Relaxed crystal structures

Mg3Al2Se6 (R3), relaxed in r2SCAN:
{"group": "R3", "cell": {"a": 7.158, "c": 19.713}, "sites": [["Mg", "9b", 0.0054, 0.3144, 0], ["Al", "3a", 0, 0, 0.1688], ["Al", "3a", 0, 0, 0.5053], ["Se", "3a", 0, 0, 0.2907], ["Se", "3a", 0, 0, 0.6281], ["Se", "3a", 0, 0, 0.9466], ["Se", "9b", 0.031, 0.335, 0.1314]]}

Mg3Al2Se6 (R-3m), relaxed in r2SCAN:
{"group": "R-3m", "cell": {"a": 3.883, "c": 58.464}, "sites": [["Mg", "3a", 0, 0, 0], ["Mg", "6c", 0, 0, 0.2791], ["Al", "6c", 0, 0, 0.1177], ["Se", "6c", 0, 0, 0.3603], ["Se", "6c", 0, 0, 0.0785], ["Se", "6c", 0, 0, 0.1977]]}
